Relaxed point defects in RuRh3Nb4Ge4 (P-43m)

Each is one defect in a periodic cell, named by the atoms that it adds and removes. Nearby atoms may have rearranged, and its site needn't be the most stable one. Unless it was free, the lattice is the bulk crystal's, which may come from another functional.

One Nb vacancy (Ge16Nb15Rh12Ru4), relaxed in r2SCAN:
47
Lattice="5.9462 -5.9462 -5.9462 5.9462 5.9462 -5.9462 5.9462 5.9462 5.9462" pbc="T T T"
Rh 8.912 -0.035 -8.892
Nb 10.429 1.438 -7.455
Rh 8.946 2.966 -5.981
Ge 7.42 -1.408 -4.472
Nb 7.429 1.482 -4.463
Ge 10.412 1.477 -4.473
Ge 7.431 4.396 -4.461
Nb 10.384 4.483 -4.509
Ge 13.365 4.466 -4.469
Nb 4.494 4.494 -4.428
Rh 6.046 -3.067 -3.067
Rh 8.826 6.046 -3.067
Rh 3 -0.035 -2.98
Rh 11.858 3 -2.98
Rh 8.957 0.01 -2.935
Rh 5.912 2.966 -2.946
Ge 4.542 -1.552 -1.552
Ge 10.341 4.542 -1.552
Nb 1.518 -1.452 -1.452
Nb 7.477 -1.504 -1.504
Nb 4.438 1.438 -1.463
Ge 7.419 1.477 -1.48
Nb 10.44 1.518 -1.452
Nb 13.33 4.438 -1.463
Nb 7.384 4.483 -1.508
Ge 13.369 7.419 -1.48
Nb 10.388 7.477 -1.504
Ge 4.395 4.395 -1.404
Ge 7.42 7.42 -1.408
Ru 5.95 -0.034 -0.034
Rh 8.912 3 -0.035
Ru 5.912 5.912 0.003
Ru 11.859 5.95 -0.034
Rh 8.957 8.957 0.01
Ru 0.125 0.125 0.125
Rh 2.879 2.879 0.1
Nb 10.429 4.438 1.438
Ge 4.538 1.474 1.474
Nb 7.428 1.483 1.483
Ge 10.342 1.485 1.485
Nb 4.442 4.442 1.531
Ge 7.423 4.466 1.473
Nb 7.429 7.429 1.482
Ge 10.412 7.419 1.477
Rh 5.956 3.011 3.011
Ge 7.431 7.431 4.396
Ge 4.556 4.556 4.556

One Ru vacancy (Ge16Nb16Rh12Ru3), relaxed in r2SCAN:
47
Lattice="5.9462 -5.9462 -5.9462 5.9462 5.9462 -5.9462 5.9462 5.9462 5.9462" pbc="T T T"
Rh 8.945 -0.015 -8.945
Nb 7.43 -1.481 -7.43
Ge 7.43 1.48 -7.43
Nb 10.409 1.484 -7.427
Rh 8.894 2.999 -5.961
Ru 5.946 0 -5.946
Nb 4.582 4.582 -4.582
Ge 4.491 -4.491 -4.491
Nb 4.463 -1.481 -4.463
Ge 7.43 -1.48 -4.463
Ge 4.463 1.48 -4.463
Nb 7.43 1.481 -4.463
Ge 10.409 1.484 -4.466
Ge 7.401 4.491 -4.491
Nb 10.412 4.463 -4.463
Ge 13.372 4.463 -4.463
Rh 5.961 -2.999 -2.999
Rh 5.932 2.999 -2.999
Rh 8.894 5.961 -2.999
Rh 2.948 -0.015 -2.948
Rh 8.945 0.015 -2.948
Rh 11.878 2.948 -2.948
Ge 4.466 -1.484 -1.484
Nb 7.427 -1.484 -1.484
Ge 1.455 1.455 -1.455
Nb 4.466 1.484 -1.484
Ge 7.426 1.484 -1.484
Ge 4.463 4.463 -1.48
Nb 7.43 4.463 -1.481
Ge 10.409 4.466 -1.484
Ge 7.43 7.43 -1.48
Nb 10.409 7.427 -1.484
Nb 1.364 -1.364 -1.364
Nb 10.528 1.364 -1.364
Ru 5.946 0 0
Rh 2.948 2.948 0.015
Rh 8.945 2.948 -0.015
Ru 5.946 5.946 0
Rh 8.945 8.945 0.015
Nb 1.364 1.364 1.364
Ge 4.466 1.484 1.484
Nb 7.427 1.484 1.484
Nb 4.463 4.463 1.481
Ge 7.43 4.463 1.48
Nb 7.43 7.43 1.481
Rh 5.961 2.999 2.999
Ge 4.491 4.491 4.491

One Rh vacancy (Ge16Nb16Rh11Ru4), relaxed in r2SCAN:
47
Lattice="5.9462 -5.9462 -5.9462 5.9462 5.9462 -5.9462 5.9462 5.9462 5.9462" pbc="T T T"
Rh 8.939 0.022 -8.913
Nb 10.534 1.611 -7.558
Ge 10.413 -1.466 -7.417
Ge 7.429 1.466 -7.412
Ge 13.348 1.5 -7.446
Ru 11.883 0.026 -5.972
Rh 8.939 2.966 -5.969
Rh 14.846 2.98 -5.969
Ru 5.956 -5.92 -5.92
Rh 8.9 -2.98 -5.924
Ru 5.937 -0.026 -5.92
Nb 7.431 1.489 -4.463
Ge 10.413 1.471 -4.48
Ge 7.425 4.48 -4.475
Nb 10.407 4.463 -4.457
Ge 13.371 4.475 -4.48
Ge 4.49 -4.446 -4.446
Ge 7.402 -1.5 -4.446
Nb 7.305 -4.335 -4.335
Nb 4.588 -1.611 -4.335
Rh 2.992 -0.022 -2.98
Rh 8.9 -0.022 -2.966
Rh 5.946 2.973 -2.973
Rh 11.892 2.973 -2.973
Rh 8.9 5.969 -2.98
Nb 7.305 -1.611 -1.611
Ge 4.49 -1.5 -1.5
Ge 10.41 -1.466 -1.466
Ge 1.479 1.471 -1.466
Nb 4.461 1.489 -1.483
Ge 7.425 1.466 -1.471
Nb 10.407 1.483 -1.489
Nb 7.431 4.457 -1.483
Ge 10.413 4.475 -1.466
Nb 13.378 4.463 -1.489
Nb 10.416 7.43 -1.484
Ru 5.956 -0.026 -0.026
Rh 8.939 2.98 0.022
Ge 4.463 1.466 1.466
Nb 7.422 1.484 1.484
Nb 4.47 4.462 1.484
Ge 7.429 4.48 1.466
Nb 7.431 7.429 1.489
Ge 10.413 7.412 1.471
Nb 10.407 10.403 1.483
Rh 5.946 2.973 2.973
Nb 7.422 4.462 4.462

One Ge vacancy (Ge15Nb16Rh12Ru4), relaxed in r2SCAN:
47
Lattice="5.9462 -5.9462 -5.9462 5.9462 5.9462 -5.9462 5.9462 5.9462 5.9462" pbc="T T T"
Rh 8.9 0.018 -8.9
Ge 7.406 1.493 -7.37
Nb 10.41 1.481 -7.434
Ru 5.963 -0.016 -5.929
Rh 8.938 2.954 -5.928
Ge 7.439 -1.529 -4.453
Ge 4.523 1.493 -4.486
Ge 10.469 1.46 -4.453
Ge 7.397 4.417 -4.496
Nb 10.404 4.464 -4.466
Ge 13.386 4.523 -4.486
Nb 7.491 1.423 -4.401
Nb 4.46 4.46 -4.392
Rh 5.928 -2.997 -2.997
Rh 2.992 0.018 -2.992
Rh 5.965 2.954 -2.954
Rh 11.911 2.992 -2.992
Rh 8.896 5.928 -2.997
Rh 8.974 -0.048 -2.919
Nb 1.554 -1.486 -1.486
Ge 4.475 -1.481 -1.481
Nb 7.368 -1.48 -1.48
Nb 4.458 1.481 -1.483
Nb 10.406 1.554 -1.486
Ge 4.465 4.465 -1.471
Nb 7.427 4.464 -1.488
Ge 10.412 4.475 -1.481
Nb 13.373 4.458 -1.483
Ge 7.439 7.439 -1.529
Nb 10.412 7.368 -1.48
Ge 7.439 1.46 -1.423
Ru 5.93 0.017 0.017
Rh 2.949 2.949 -0.018
Rh 8.9 2.992 0.018
Ru 5.963 5.963 -0.016
Rh 8.974 8.974 -0.048
Nb 1.414 1.414 1.414
Nb 4.466 4.466 1.422
Nb 7.491 7.491 1.423
Ge 4.417 1.493 1.493
Nb 7.369 1.545 1.545
Ge 10.363 1.451 1.451
Ge 7.406 4.523 1.493
Nb 10.41 4.458 1.481
Rh 5.898 3.028 3.028
Ge 7.397 7.397 4.417
Ru 5.875 5.875 5.875
